Relaxed point defects in Sr4Zr3O10 (Pbca)

Each is one defect in a periodic cell, named by the atoms that it adds and removes. Nearby atoms may have rearranged, and its site needn't be the most stable one. Unless it was free, the lattice is the bulk crystal's, which may come from another functional.

One O vacancy (O159Sr64Zr48, charge +2), loosely relaxed in r2SCAN:
271
Lattice="0 11.663 0 -11.6325 5.8315 0 0 0 29.1296" pbc="T T T"
Zr -5.815 5.829 0.001
Zr -2.907 8.745 -0.001
Zr -5.819 11.66 -0.002
O -1.255 1.656 0.317
O -7.473 4.573 0.312
O -1.657 4.572 0.319
O -7.063 7.49 0.31
O -1.25 7.49 0.307
O -7.478 10.408 0.309
O -1.66 10.406 0.313
O -7.07 13.322 0.311
Sr -5.855 3.084 2.02
Sr -0.019 3.085 2.002
Sr -8.696 5.994 2.021
Sr -2.88 5.997 2.033
O -9.128 8.642 2.045
Sr -5.832 8.913 2.021
Sr -0.031 8.901 2.02
O -11.227 11.581 2.05
Sr -8.697 11.827 2.026
Sr -2.886 11.825 2.027
O -3.327 2.822 2.063
O -11.221 5.725 2.053
O -5.399 5.73 2.063
O -3.305 8.643 2.065
O -5.406 11.562 2.055
O -9.142 14.484 2.051
O -1.234 1.688 3.841
O -7.468 4.581 3.827
O -1.639 4.565 3.849
O -7.061 7.504 3.828
O -7.466 10.405 3.835
O -1.655 10.42 3.84
O -7.073 13.328 3.821
O -1.249 7.491 3.86
Zr -2.943 2.917 4.112
Zr -5.806 5.829 4.129
Zr -8.727 8.74 4.094
Zr -2.921 8.745 4.132
Zr -11.615 11.661 4.102
Zr -5.808 11.66 4.119
Zr -8.733 14.577 4.11
Zr -11.619 17.474 4.1
O -10.375 10.003 4.331
O -4.557 4.183 4.425
O -9.987 7.101 4.363
O -4.157 7.094 4.413
O -4.56 10.01 4.392
O -9.98 12.927 4.383
O -4.159 12.925 4.397
O -10.384 15.84 4.392
Sr -0.076 2.764 5.814
Sr -8.686 5.68 5.979
Sr -2.818 5.673 6.004
Sr -5.883 8.593 5.964
Sr -0.041 8.567 5.967
Sr -8.684 11.491 5.981
Sr -2.838 11.518 5.989
Sr -5.907 14.414 5.979
O -0.329 0.186 6.189
O -2.498 3.013 6.188
O -0.305 5.873 6.198
O -6.208 5.971 6.179
O -8.432 8.856 6.193
O -2.526 8.876 6.193
O -6.194 11.776 6.172
O -8.385 14.697 6.174
O -5.526 3.029 8.385
O -9.094 5.987 8.384
O -3.287 6.024 8.39
O -5.574 8.832 8.402
O -3.324 11.744 8.379
O -9.03 11.776 8.388
O -11.261 14.549 8.403
Sr -3.056 2.757 8.528
Sr -5.758 5.688 8.545
Sr -5.791 11.497 8.546
Sr -8.732 14.398 8.549
Sr -11.569 17.202 8.533
Sr -8.491 8.549 8.583
Sr -3.001 8.63 8.56
Sr -11.536 11.805 8.599
O -1.232 1.378 9.898
O -1.502 4.226 9.858
O -1.598 10.069 10.132
O -7.478 4.195 10.205
O -7.069 7.101 10.198
O -7.078 12.917 10.206
O -1.289 7.151 10.272
O -7.433 10.01 10.255
Zr -8.724 5.836 10.432
Zr -2.874 5.809 10.414
Zr -8.707 11.639 10.442
Zr -2.881 11.692 10.403
Zr -5.837 14.572 10.436
Zr -5.772 8.735 10.49
Zr -11.631 14.599 10.481
Zr -0.078 2.93 10.639
O -10.025 7.568 10.593
O -10.415 10.373 10.564
O -4.506 4.533 10.717
O -4.488 10.382 10.729
O -4.164 13.321 10.727
O -10.371 16.253 10.738
O -4.152 7.454 10.765
O -10.005 13.29 10.757
O -0.537 2.798 12.513
O -2.441 5.607 12.482
O -8.361 5.798 12.502
Sr -5.798 5.972 12.527
O -6.209 8.627 12.521
O -0.39 8.72 12.526
Sr -8.687 8.868 12.547
Sr -2.917 8.927 12.533
O -8.358 11.526 12.506
O -2.459 11.63 12.479
Sr -5.807 11.812 12.527
O -6.207 14.487 12.512
Sr -3.077 3.06 12.6
Sr -11.592 5.905 12.616
Sr -11.579 11.895 12.556
Sr -8.741 14.741 12.55
O -4.563 4.551 14.243
O -10.013 7.475 14.207
O -4.142 7.467 14.22
O -10.401 10.377 14.211
O -4.543 10.386 14.21
O -9.982 13.304 14.24
O -4.193 13.292 14.279
O -10.364 16.218 14.286
Zr -0.001 2.906 14.64
Zr -8.726 5.841 14.589
Zr -2.897 5.807 14.554
Zr -5.788 8.732 14.58
Zr -8.74 11.632 14.575
Zr -2.908 11.656 14.569
Zr -11.623 14.566 14.601
Zr -5.844 14.567 14.589
O -7.502 4.154 14.841
O -1.225 7.048 14.817
O -7.477 9.969 14.842
O -1.662 9.984 14.845
O -7.08 12.891 14.847
O -1.233 1.225 14.873
O -1.671 4.131 14.904
O -7.052 7.068 14.858
Sr -2.906 2.744 16.646
O -5.427 3.015 16.611
Sr -5.829 5.667 16.63
Sr -0.044 5.667 16.641
O -3.302 5.932 16.595
O -9.144 5.963 16.613
Sr -8.67 8.586 16.646
Sr -2.872 8.577 16.63
O -11.193 8.842 16.62
O -5.391 8.846 16.607
Sr -5.841 11.5 16.622
Sr -0.03 11.484 16.649
O -9.15 11.734 16.608
O -3.314 11.744 16.604
Sr -8.703 14.399 16.629
O -11.23 14.658 16.623
O -1.257 1.262 18.377
O -7.478 4.174 18.372
O -1.648 4.174 18.375
O -7.071 7.095 18.374
O -1.257 7.09 18.385
O -7.463 10.008 18.379
O -1.65 10.006 18.382
O -7.079 12.922 18.368
Zr -5.821 2.923 18.702
Zr -8.73 5.841 18.705
Zr -2.915 5.835 18.695
Zr -11.628 8.752 18.723
Zr -5.804 8.755 18.704
Zr -8.733 11.667 18.705
Zr -2.916 11.668 18.699
Zr -11.628 14.583 18.717
O -4.579 4.588 18.917
O -4.147 7.502 18.927
O -10.392 10.415 18.95
O -4.574 10.42 18.935
O -9.966 13.333 18.938
O -4.155 13.336 18.921
O -10.392 16.251 18.935
O -9.97 7.502 18.958
Sr -0.058 0.158 20.585
Sr -2.87 3.078 20.582
Sr -5.862 5.993 20.581
Sr -0.062 5.99 20.586
Sr -8.661 8.912 20.586
Sr -2.861 8.911 20.583
Sr -5.866 11.824 20.58
Sr -8.672 14.744 20.583
O -0.376 2.802 20.744
O -8.356 5.719 20.736
O -2.561 5.715 20.732
O -6.164 8.632 20.737
O -0.363 8.633 20.746
O -8.358 11.551 20.736
O -2.555 11.556 20.735
O -6.174 14.467 20.735
O -3.274 2.8 22.958
O -11.271 5.716 22.958
O -5.457 5.715 22.957
O -9.085 8.63 22.957
O -3.27 8.63 22.958
O -11.271 11.546 22.957
O -5.457 11.548 22.957
O -9.083 14.465 22.958
Sr -5.764 3.079 23.141
Sr -8.779 5.994 23.138
Sr -2.967 5.994 23.139
Sr -11.577 8.908 23.143
Sr -5.76 8.91 23.142
Sr -8.78 11.828 23.138
Sr -2.966 11.826 23.14
Sr -11.576 14.741 23.145
O -1.661 4.577 24.75
O -1.25 1.662 24.752
O -7.478 4.579 24.754
O -7.065 7.494 24.752
O -1.249 7.493 24.753
O -7.478 10.411 24.751
O -1.66 10.408 24.751
O -7.066 13.326 24.754
Zr -0.009 0.006 25.008
Zr -2.902 2.921 25.008
Zr -5.826 5.837 25.009
Zr -0.009 5.836 25.007
Zr -8.716 8.753 25.007
Zr -2.901 8.753 25.008
Zr -5.825 11.669 25.008
Zr -8.717 14.585 25.01
O -4.564 4.17 25.311
O -9.981 7.087 25.312
O -4.163 7.086 25.31
O -10.38 10.001 25.313
O -4.564 10.001 25.31
O -9.981 12.918 25.31
O -4.163 12.917 25.311
O -10.38 15.833 25.313
O -2.498 3.015 27.084
Sr -8.748 5.666 27.085
Sr -2.94 5.666 27.086
O -6.223 5.929 27.084
O -0.417 5.926 27.08
Sr -11.607 8.581 27.084
Sr -5.787 8.58 27.087
O -8.31 8.845 27.079
O -2.502 8.845 27.083
Sr -8.748 11.498 27.084
Sr -2.939 11.496 27.086
O -6.225 11.759 27.082
O -0.417 11.761 27.081
Sr -11.61 14.412 27.084
Sr -5.791 14.412 27.087
O -8.312 14.678 27.081
O -4.574 4.156 28.832
O -9.971 7.074 28.83
O -4.149 7.071 28.839
O -10.393 9.986 28.834
O -4.576 9.986 28.839
O -9.969 12.905 28.825
O -4.151 12.904 28.836
O -10.392 15.82 28.827
Zr -2.909 2.913 29.125
Zr -0.002 5.83 29.119
Zr -8.72 8.744 29.12
Zr -0.003 11.658 29.122
Zr -8.727 14.576 29.123

One O vacancy (O159Sr64Zr48, charge +1, atomic moments summing to 0.2 μB), relaxed in r2SCAN:
271
Lattice="0 11.663 0 -11.6325 5.8315 0 0 0 29.1296" pbc="T T T"
Zr -5.815 5.83 -0.001
Zr -2.908 8.745 -0.002
Zr -5.818 11.662 -0.002
O -1.247 1.665 0.31
O -7.477 4.581 0.307
O -1.662 4.579 0.313
O -7.061 7.497 0.306
O -1.246 7.497 0.304
O -7.481 10.414 0.305
O -1.663 10.412 0.307
O -7.063 13.329 0.304
Sr -5.848 3.085 2.027
Sr -0.024 3.085 2.027
O -11.218 5.73 2.048
Sr -8.696 5.997 2.03
Sr -2.878 5.999 2.037
O -9.135 8.644 2.049
Sr -5.839 8.916 2.029
Sr -0.026 8.909 2.027
O -5.404 11.563 2.05
Sr -8.698 11.831 2.033
Sr -2.886 11.827 2.03
O -9.139 14.479 2.047
O -3.323 2.818 2.054
O -5.397 5.729 2.053
O -3.318 8.643 2.053
O -11.223 11.571 2.05
O -1.245 1.671 3.832
O -7.469 4.58 3.816
O -1.646 4.572 3.839
O -7.064 7.497 3.816
O -1.249 7.498 3.828
O -7.473 10.411 3.817
O -1.656 10.413 3.819
O -7.065 13.331 3.814
Zr -2.93 2.912 4.116
Zr -5.807 5.827 4.122
Zr -8.725 8.741 4.113
Zr -2.919 8.744 4.122
Zr -11.621 11.664 4.117
Zr -5.812 11.658 4.12
Zr -8.729 14.573 4.115
Zr -11.623 17.479 4.109
O -4.566 4.171 4.396
O -9.983 7.096 4.381
O -4.153 7.085 4.392
O -10.38 10.002 4.371
O -4.568 10.002 4.38
O -9.969 12.917 4.38
O -4.157 12.917 4.384
O -10.383 15.834 4.376
Sr -0.079 2.749 5.888
Sr -8.67 5.671 5.984
Sr -2.836 5.672 6.002
Sr -5.866 8.581 5.983
Sr -0.056 8.59 5.979
Sr -8.676 11.49 5.992
Sr -2.846 11.507 5.991
Sr -5.889 14.414 5.985
O -2.536 3.019 6.18
O -0.341 5.943 6.184
O -6.185 5.954 6.174
O -8.366 8.856 6.179
O -2.546 8.871 6.181
O -6.186 11.779 6.171
O -0.347 11.776 6.177
O -8.372 14.701 6.171
O -5.499 3.029 8.39
O -9.071 5.933 8.39
O -3.289 5.999 8.391
O -5.499 8.846 8.397
O -9.048 11.799 8.393
O -3.312 11.759 8.384
O -11.261 14.592 8.399
Sr -3.014 2.75 8.547
Sr -5.766 5.679 8.554
Sr -8.632 8.55 8.575
Sr -2.98 8.612 8.563
Sr -5.784 11.492 8.552
Sr -11.554 11.704 8.587
Sr -8.752 14.416 8.555
Sr -11.569 17.278 8.554
O -1.26 1.326 10.037
O -1.567 4.213 9.984
O -1.619 10.047 10.147
O -7.476 4.177 10.213
O -7.072 7.095 10.187
O -1.279 7.13 10.244
O -7.463 9.999 10.216
O -7.063 12.91 10.208
Zr -8.717 5.828 10.442
Zr -2.89 5.82 10.425
Zr -8.708 11.653 10.442
Zr -2.894 11.676 10.419
Zr -5.83 14.57 10.441
Zr -5.8 8.738 10.461
Zr -0.002 8.759 10.46
Zr -0.053 2.927 10.574
O -4.526 4.547 10.736
O -10.005 7.525 10.669
O -10.401 10.393 10.658
O -4.526 10.392 10.743
O -4.166 13.32 10.747
O -10.375 16.247 10.745
O -4.163 7.469 10.765
O -9.994 13.305 10.763
O -0.48 2.803 12.503
O -2.461 5.653 12.498
O -8.332 5.764 12.513
Sr -5.79 5.982 12.525
O -6.224 8.635 12.518
O -0.405 8.695 12.522
Sr -8.715 8.891 12.534
Sr -2.929 8.923 12.527
O -8.33 11.541 12.512
O -2.474 11.594 12.497
Sr -5.796 11.822 12.525
Sr -11.588 11.874 12.54
O -6.214 14.483 12.52
Sr -8.741 14.743 12.538
Sr -3.02 3.07 12.574
Sr -11.599 5.942 12.576
O -9.993 7.486 14.222
O -4.146 7.479 14.235
O -10.396 10.393 14.226
O -4.556 10.398 14.233
O -9.976 13.315 14.246
O -4.564 4.564 14.251
O -4.171 13.309 14.274
O -10.377 16.233 14.277
Zr -8.724 5.836 14.58
Zr -2.9 5.817 14.557
Zr -11.629 8.741 14.614
Zr -5.802 8.738 14.571
Zr -8.732 11.644 14.57
Zr -2.907 11.656 14.567
Zr -11.627 14.573 14.583
Zr -5.832 14.571 14.581
O -1.23 7.058 14.84
O -1.235 1.233 14.869
O -1.667 4.14 14.892
O -7.493 4.156 14.861
O -7.055 7.072 14.871
O -7.479 9.979 14.86
O -1.664 9.986 14.863
O -7.071 12.898 14.863
Sr -2.896 2.743 16.629
O -5.413 3.017 16.614
Sr -5.832 5.665 16.62
Sr -0.038 5.667 16.627
O -3.307 5.932 16.604
O -9.146 5.954 16.615
Sr -8.677 8.581 16.63
Sr -2.877 8.577 16.62
O -11.201 8.843 16.615
O -5.395 8.846 16.61
Sr -5.841 11.495 16.615
Sr -0.03 11.484 16.629
O -9.147 11.746 16.611
O -3.316 11.752 16.609
Sr -8.701 14.401 16.619
O -11.225 14.664 16.619
O -1.252 1.256 18.379
O -7.477 4.17 18.376
O -1.651 4.17 18.377
O -7.069 7.089 18.377
O -1.253 7.086 18.385
O -7.466 10.003 18.38
O -1.653 10.001 18.383
O -7.073 12.918 18.373
Zr -5.816 2.921 18.695
Zr -8.73 5.839 18.697
Zr -2.915 5.835 18.692
Zr -11.626 8.751 18.71
Zr -5.805 8.753 18.696
Zr -8.732 11.667 18.697
Zr -2.915 11.668 18.694
Zr -11.626 14.582 18.704
O -4.577 4.587 18.929
O -4.148 7.501 18.934
O -10.39 10.414 18.948
O -4.572 10.417 18.94
O -9.966 13.331 18.941
O -4.153 13.334 18.931
O -10.391 16.248 18.937
O -9.969 7.501 18.955
Sr -0.057 0.16 20.574
Sr -2.862 3.078 20.573
Sr -5.867 5.995 20.572
Sr -0.059 5.993 20.575
Sr -8.662 8.911 20.575
Sr -2.856 8.911 20.573
Sr -5.87 11.826 20.571
Sr -8.67 14.744 20.573
O -0.369 2.803 20.741
O -8.359 5.717 20.737
O -2.554 5.714 20.735
O -6.168 8.633 20.737
O -0.36 8.634 20.743
O -8.361 11.548 20.736
O -2.551 11.553 20.736
O -6.175 14.467 20.736
O -3.273 2.8 22.954
O -11.271 5.715 22.953
O -5.457 5.715 22.953
O -9.085 8.631 22.953
O -3.269 8.631 22.953
O -11.271 11.547 22.953
O -5.456 11.547 22.953
O -9.084 14.464 22.954
Sr -5.763 3.08 23.138
Sr -8.78 5.996 23.136
Sr -2.967 5.996 23.136
Sr -11.576 8.91 23.139
Sr -5.759 8.91 23.138
Sr -8.781 11.828 23.136
Sr -2.966 11.828 23.136
Sr -11.576 14.741 23.14
O -1.248 1.663 24.745
O -7.479 4.58 24.748
O -1.662 4.578 24.745
O -7.064 7.495 24.748
O -1.248 7.494 24.749
O -7.479 10.411 24.747
O -1.662 10.41 24.746
O -7.064 13.326 24.748
Zr -0.009 0.005 25.006
Zr -2.901 2.921 25.006
Zr -5.825 5.836 25.007
Zr -0.009 5.836 25.006
Zr -8.717 8.752 25.006
Zr -2.901 8.752 25.006
Zr -5.825 11.668 25.006
Zr -8.717 14.584 25.007
O -4.565 4.168 25.31
O -9.979 7.085 25.309
O -4.162 7.084 25.308
O -10.381 9.999 25.31
O -4.565 9.999 25.309
O -9.979 12.916 25.31
O -4.162 12.915 25.31
O -10.382 15.831 25.311
O -2.494 3.015 27.079
Sr -8.75 5.664 27.087
Sr -2.938 5.664 27.087
O -6.228 5.931 27.079
O -0.416 5.927 27.078
Sr -11.605 8.579 27.087
Sr -5.789 8.579 27.088
O -8.311 8.847 27.078
O -2.497 8.846 27.079
Sr -8.75 11.495 27.087
Sr -2.938 11.494 27.088
O -6.228 11.761 27.078
O -0.417 11.764 27.077
Sr -11.608 14.41 27.087
Sr -5.79 14.41 27.088
O -8.31 14.678 27.078
O -4.573 4.159 28.823
O -9.97 7.077 28.822
O -4.151 7.075 28.825
O -10.392 9.99 28.828
O -4.575 9.99 28.827
O -9.969 12.908 28.821
O -4.151 12.907 28.826
O -10.39 15.823 28.822
Zr -2.908 2.915 29.125
Zr -0.001 5.83 29.124
Zr -8.723 8.746 29.126
Zr -0.002 11.662 29.124
Zr -8.725 14.578 29.125

One interstitial Zr atom (O160Sr64Zr49, charge +4), relaxed in r2SCAN:
273
Lattice="0 11.663 0 -11.6325 5.8315 0 0 0 29.1296" pbc="T T T"
O -1.271 1.637 0.309
O -7.439 4.523 0.308
O -1.664 4.552 0.329
O -7.1 7.454 0.325
O -1.262 7.469 0.315
O -7.478 10.352 0.347
O -1.618 10.393 0.346
O -7.108 13.271 0.332
Sr -8.666 5.938 1.937
O -3.354 2.754 2.004
Sr -5.879 3.079 1.978
Sr -0.078 3.088 1.969
O -5.403 5.809 2.009
Sr -2.879 6.041 1.979
Sr -5.795 8.855 1.985
Sr -0.056 8.932 1.974
O -11.224 11.558 2.047
Sr -8.688 11.812 1.977
Sr -2.921 11.774 1.993
O -11.199 5.829 2.139
O -9.194 8.552 2.104
O -3.257 8.747 2.063
O -5.439 11.473 2.058
O -9.183 14.461 2.054
O -7.445 4.524 3.763
O -1.242 7.522 3.799
O -7.124 13.242 3.768
O -1.245 1.717 3.902
O -1.681 4.558 3.851
O -7.123 7.454 3.884
Zr -3.03 2.905 3.999
Zr -5.775 5.843 4.023
Zr -0.011 5.877 4.041
O -7.493 10.329 3.967
O -1.604 10.472 3.979
Zr -11.604 5.882 4.116
Zr -8.776 8.739 4.057
Zr -2.916 8.771 4.135
Zr -5.813 11.626 4.108
Zr -8.739 14.512 4.059
O -4.642 4.134 4.199
O -4.153 7.113 4.304
O -4.168 12.872 4.315
O -10.399 9.998 4.375
O -4.567 9.987 4.418
O -10.022 12.928 4.432
O -10.341 15.89 4.501
O -9.92 7.067 4.737
Sr -0.579 3.33 5.823
Sr -8.326 5.31 5.896
Sr -3.007 5.746 6.014
Sr -0.065 8.507 5.977
Sr -5.922 8.597 6.003
Sr -8.634 11.561 5.995
Sr -2.884 11.561 5.99
Sr -5.746 14.377 5.999
O -2.903 3.075 6.156
O -0.433 5.842 6.157
O -5.984 5.864 6.152
O -2.539 8.851 6.19
O -6.127 11.761 6.183
O -8.283 14.568 6.155
O -0.244 0.505 6.345
O -8.549 8.685 6.355
Zr -10.164 7.43 6.85
O -9.32 6.181 8.093
O -11.069 8.723 8.075
O -5.449 2.985 8.393
O -3.255 6.046 8.402
O -5.54 8.921 8.416
O -8.966 11.678 8.416
O -3.183 11.709 8.408
O -11.291 14.581 8.384
Sr -3.016 2.711 8.588
Sr -5.691 5.721 8.6
Sr -2.997 8.624 8.583
Sr -11.517 11.601 8.58
Sr -5.733 11.552 8.611
Sr -8.755 14.347 8.571
Sr -0.193 11.281 8.674
Sr -8.569 8.956 8.876
O -1.531 4.201 9.949
O -7.449 4.302 9.98
O -7.13 7.179 10.08
O -1.232 1.281 10.151
O -1.199 7.068 10.248
O -1.644 9.988 10.229
O -7.107 13.016 10.177
Zr -5.837 2.959 10.435
Zr -2.843 5.81 10.433
O -7.293 10.169 10.424
Zr -0.007 2.906 10.507
Zr -8.705 5.873 10.507
Zr -5.75 8.736 10.517
Zr 0.001 8.714 10.493
Zr -8.682 11.731 10.532
Zr -2.909 11.666 10.506
O -10.301 10.367 10.614
O -10.371 16.285 10.619
O -4.501 4.558 10.713
O -9.928 7.557 10.673
O -4.2 13.303 10.725
O -4.13 7.466 10.755
O -4.485 10.371 10.797
O -9.951 13.351 10.758
O -0.402 2.865 12.456
O -8.311 5.73 12.453
O -2.455 5.651 12.492
O -6.22 8.546 12.528
O -0.354 8.675 12.525
O -2.457 11.602 12.52
O -6.24 14.553 12.494
Sr -2.965 3.053 12.59
Sr -11.6 5.961 12.587
Sr -5.744 5.957 12.587
Sr -8.708 8.935 12.614
Sr -2.892 8.907 12.573
O -8.358 11.636 12.555
Sr -11.589 11.823 12.59
Sr -5.81 11.821 12.552
Sr -8.754 14.718 12.625
O -9.987 7.462 14.194
O -4.142 7.458 14.243
O -10.362 10.379 14.249
O -4.548 10.382 14.217
O -4.187 13.294 14.234
O -10.354 16.221 14.242
O -4.535 4.545 14.257
O -9.977 13.313 14.301
Zr -8.724 5.832 14.612
Zr -2.885 5.812 14.574
Zr -11.615 8.734 14.608
Zr -5.789 8.728 14.584
Zr -8.726 11.657 14.626
Zr -2.914 11.655 14.587
Zr -11.619 14.577 14.612
Zr -5.819 14.572 14.584
O -1.231 1.236 14.829
O -7.492 4.155 14.838
O -1.219 7.057 14.83
O -7.47 9.976 14.835
O -1.648 4.132 14.858
O -7.055 7.057 14.861
O -1.666 9.98 14.855
O -7.058 12.902 14.863
Sr -2.888 2.766 16.636
O -5.413 3.021 16.606
Sr -5.817 5.673 16.636
Sr -0.03 5.664 16.642
O -9.147 5.941 16.604
O -3.286 5.913 16.603
Sr -8.672 8.592 16.649
Sr -2.871 8.574 16.637
O -11.201 8.825 16.605
O -5.394 8.836 16.608
Sr -5.835 11.502 16.638
Sr -0.038 11.504 16.643
O -9.139 11.745 16.635
O -3.312 11.769 16.606
Sr -8.693 14.416 16.643
O -11.217 14.693 16.626
O -1.256 1.265 18.379
O -7.463 4.184 18.377
O -1.634 4.179 18.375
O -7.074 7.099 18.371
O -1.252 7.097 18.379
O -7.455 10.012 18.386
O -1.646 10.014 18.382
O -7.076 12.929 18.38
Zr -5.81 2.926 18.696
Zr -8.725 5.842 18.706
Zr -2.904 5.837 18.697
Zr -11.621 8.751 18.71
Zr -5.802 8.754 18.7
Zr -8.725 11.67 18.718
Zr -2.912 11.674 18.699
Zr -11.623 14.59 18.711
O -4.562 4.583 18.921
O -9.964 7.5 18.938
O -4.146 7.496 18.92
O -10.38 10.409 18.944
O -4.566 10.417 18.926
O -9.969 13.33 18.948
O -4.155 13.333 18.924
O -10.379 16.249 18.943
Sr -0.061 0.159 20.565
Sr -2.856 3.074 20.561
Sr -5.861 5.99 20.559
Sr -0.055 5.995 20.562
Sr -8.656 8.903 20.565
Sr -2.855 8.912 20.56
Sr -5.862 11.829 20.562
Sr -8.662 14.745 20.564
O -0.362 2.795 20.738
O -8.355 5.726 20.737
O -2.548 5.714 20.736
O -6.157 8.627 20.737
O -0.364 8.642 20.744
O -8.353 11.544 20.749
O -2.559 11.558 20.738
O -6.167 14.476 20.736
O -3.273 2.794 22.949
O -5.453 5.721 22.95
O -11.277 11.551 22.95
O -11.27 5.72 22.954
O -9.09 8.633 22.951
O -3.258 8.643 22.955
O -5.468 11.551 22.956
O -9.08 14.469 22.951
Sr -5.765 3.074 23.126
Sr -8.777 5.992 23.122
Sr -2.96 6.003 23.12
Sr -11.583 8.908 23.121
Sr -5.754 8.911 23.123
Sr -8.779 11.822 23.126
Sr -2.972 11.821 23.125
Sr -11.58 14.74 23.126
O -1.666 4.584 24.75
O -7.065 7.502 24.746
O -1.249 1.667 24.76
O -7.477 4.584 24.762
O -1.246 7.501 24.764
O -7.481 10.41 24.761
O -1.661 10.421 24.756
O -7.066 13.332 24.77
Zr -0.007 0.009 24.982
Zr -2.908 2.925 24.98
Zr -5.82 5.843 24.981
Zr -0.008 5.839 24.982
Zr -8.722 8.752 24.978
Zr -2.898 8.759 24.991
Zr -5.827 11.668 24.992
Zr -8.723 14.587 24.983
O -4.559 4.183 25.318
O -9.988 7.097 25.314
O -4.168 7.103 25.315
O -10.372 10.013 25.309
O -4.551 10.017 25.312
O -9.99 12.928 25.31
O -4.18 12.932 25.318
O -10.373 15.845 25.313
Sr -8.756 5.668 27.043
Sr -2.939 5.667 27.047
Sr -11.603 8.589 27.042
Sr -5.795 8.601 27.042
Sr -8.762 11.493 27.044
Sr -2.939 11.511 27.045
Sr -5.801 14.402 27.046
O -2.49 3 27.068
O -0.416 5.909 27.077
O -6.238 5.958 27.067
O -8.33 8.835 27.089
O -2.475 8.87 27.081
O -6.247 11.729 27.085
O -0.401 11.753 27.093
Sr -11.595 14.419 27.056
O -8.334 14.675 27.083
O -4.575 4.156 28.805
O -9.96 7.048 28.84
O -4.144 7.083 28.847
O -4.571 9.977 28.828
O -9.976 12.885 28.824
O -4.176 12.889 28.827
O -10.404 9.962 28.866
O -10.393 15.821 28.894
Zr -0.008 0.011 29.096
Zr -2.918 2.9 29.072
Zr -5.815 5.826 29.069
Zr -0.014 5.817 29.089
Zr -8.726 8.724 29.093
Zr -2.895 8.754 29.093
Zr -5.831 11.635 29.108
Zr -8.733 14.554 29.094
